Relaxed surfaces of GeSnHfO6 (P42nm)

Miller indices refer to the conventional cell with roughly a = 4.7 Å, c = 9.3 Å. A slab's termination, or an adsorbate's site, needn't be the most stable one. Unless it was free, the lattice is the bulk crystal's, which may come from another functional.

A (110) slab (8 Ge, 8 Hf, 48 O and 8 Sn atoms), relaxed in r2SCAN:
72
Lattice="6.6153 0 0 0 9.2876 0 0 0 27.7092" pbc="T T F"
O 0 9.254 7.459
O 0 3.205 7.554
O 0 6.07 7.568
Hf 0 1.537 8.585
Ge 0 4.628 8.64
O 2.016 4.614 8.721
O 4.599 4.614 8.721
Sn 0 7.723 8.694
O 2.108 1.418 8.824
O 4.507 1.418 8.824
O 2.114 7.892 8.814
O 4.501 7.892 8.814
Hf 3.308 6.195 9.029
Sn 3.308 3.063 9.068
Ge 3.308 0.006 9.16
O 0 3.224 10.05
O 0 6.091 10.062
O 0 0.003 10.217
O 3.308 0.03 10.946
O 3.308 6.113 10.971
O 3.308 3.179 11.058
Ge 0 0.006 12.044
Sn 0 3.106 12.042
Hf 0 6.187 12.075
O 1.248 1.459 12.207
O 5.367 1.459 12.207
O 1.413 4.662 12.18
O 5.202 4.662 12.18
O 1.264 7.835 12.169
O 5.352 7.835 12.169
Ge 3.308 4.639 12.302
Sn 3.308 7.738 12.319
Hf 3.308 1.555 12.43
O 3.308 6.081 13.486
O 3.308 3.241 13.563
O 3.308 9.254 13.689
O 0 9.254 14.02
O 0 3.241 14.146
O 0 6.081 14.223
Hf 0 1.555 15.279
Ge 0 4.639 15.408
Sn 0 7.738 15.39
O 2.059 1.459 15.502
O 4.556 1.459 15.502
O 1.894 4.662 15.529
O 4.721 4.662 15.529
O 2.044 7.835 15.54
O 4.571 7.835 15.54
Hf 3.308 6.187 15.635
Ge 3.308 0.006 15.665
Sn 3.308 3.106 15.667
O 0 3.179 16.652
O 0 6.113 16.738
O 0 0.03 16.763
O 3.308 0.003 17.492
O 3.308 6.091 17.647
O 3.308 3.224 17.659
Ge 0 0.006 18.549
Sn 0 3.063 18.641
Hf 0 6.195 18.68
O 1.2 1.418 18.885
O 5.416 1.418 18.885
O 1.194 7.892 18.895
O 5.422 7.892 18.895
O 1.292 4.614 18.989
O 5.324 4.614 18.989
Sn 3.308 7.723 19.016
Hf 3.308 1.537 19.125
Ge 3.308 4.628 19.069
O 3.308 6.07 20.142
O 3.308 3.205 20.155
O 3.308 9.254 20.25

A (101) slab (6 Ge, 6 Hf, 36 O and 6 Sn atoms), relaxed in r2SCAN with the first 18 atoms held:
54
Lattice="4.6777 0 0 0 10.3991 0 0 0 26.4652" pbc="T T F"
O 0.985 2.487 11.678
O 1.354 7.686 11.678
Sn 0 0.661 11.861
O 3.214 3.993 11.901
Sn 2.339 5.861 11.861
O 3.802 9.192 11.901
O 1.455 0.102 13.209
Hf 0 3.416 13.249
O 0.884 5.301 13.209
Hf 2.339 8.615 13.249
O 3.693 1.601 13.437
O 3.324 6.8 13.437
O 1.463 2.676 14.515
O 0.875 7.876 14.515
Ge 2.339 0.992 14.647
Ge 0 6.192 14.647
O 3.794 4.506 14.787
O 3.223 9.706 14.787
O 0.671 4.396 7.412
O 1.667 9.596 7.412
O 3.616 1.157 7.519
O 3.4 6.357 7.519
Sn 4.567 2.727 7.953
Sn 2.449 7.926 7.953
Hf 2.369 0.335 8.935
Hf 4.647 5.535 8.935
O 1.402 2.149 9.099
O 0.937 7.349 9.099
O 3.51 3.805 9.284
O 3.507 9.005 9.284
O 1.375 4.783 10.351
O 0.964 9.983 10.351
O 3.283 1.437 10.546
Ge 2.3 3.104 10.516
O 3.734 6.637 10.546
Ge 0.039 8.303 10.516
O 1.019 0.374 15.928
O 1.32 5.573 15.928
Sn 2.378 3.755 15.965
Sn 4.639 8.955 15.965
O 3.279 1.883 16.115
O 3.738 7.083 16.115
O 1.01 3.093 17.245
O 1.329 8.292 17.245
Hf 0.06 1.269 17.643
O 3.346 4.7 17.553
Hf 2.278 6.469 17.643
O 3.671 9.9 17.553
Ge 0.074 4.067 18.434
Ge 2.264 9.267 18.434
O 1.365 0.258 18.867
O 0.974 5.457 18.867
O 4.157 2.575 19.104
O 2.86 7.775 19.104

A (100) slab (6 Ge, 6 Hf, 36 O and 6 Sn atoms), relaxed in r2SCAN:
54
Lattice="4.6777 0 0 0 9.2876 0 0 0 28.6645" pbc="T T F"
O 0.533 4.615 7.383
O 0.76 1.407 7.545
O 0.707 7.899 7.563
Hf 0.121 6.224 8.444
Ge 0.186 0.016 8.543
Sn 0.07 3.041 8.476
O 3.72 1.418 9.303
O 3.688 7.869 9.296
O 3.583 4.625 9.372
O 1.346 0.015 9.943
O 1.44 6.105 9.921
O 1.438 3.181 9.977
Ge 2.376 4.635 10.785
Sn 2.393 7.744 10.827
Hf 2.405 1.553 10.862
O 3.284 3.214 11.699
O 3.25 6.08 11.664
O 3.383 0.003 11.817
O 1.036 4.65 12.169
O 0.924 1.449 12.316
O 0.939 7.841 12.286
Hf 0.042 6.178 13.144
Ge 0.045 0.004 13.173
Sn 0.047 3.099 13.17
O 3.835 1.449 14.046
O 3.835 7.845 14.039
O 3.731 4.645 14.135
O 1.392 0.002 14.529
O 1.497 3.202 14.626
O 1.496 6.093 14.618
Hf 2.381 1.534 15.52
Ge 2.384 4.648 15.492
Sn 2.386 7.743 15.494
O 3.263 6.093 16.348
O 3.278 3.197 16.378
O 3.375 0.006 16.496
O 1.045 4.647 16.847
O 0.911 1.436 17
O 0.945 7.857 16.965
Sn 0.054 3.1 17.837
Hf 0.066 6.197 17.802
Ge 0.037 9.279 17.88
O 3.779 1.461 18.744
O 3.685 4.659 18.722
O 3.776 7.825 18.687
O 1.244 9.269 19.293
O 1.35 3.225 19.369
O 1.381 6.062 19.361
Ge 2.525 4.66 20.122
Hf 2.46 1.581 20.221
Sn 2.409 7.685 20.189
O 3.046 3.255 21.101
O 3.099 6.051 21.119
O 2.871 9.259 21.281
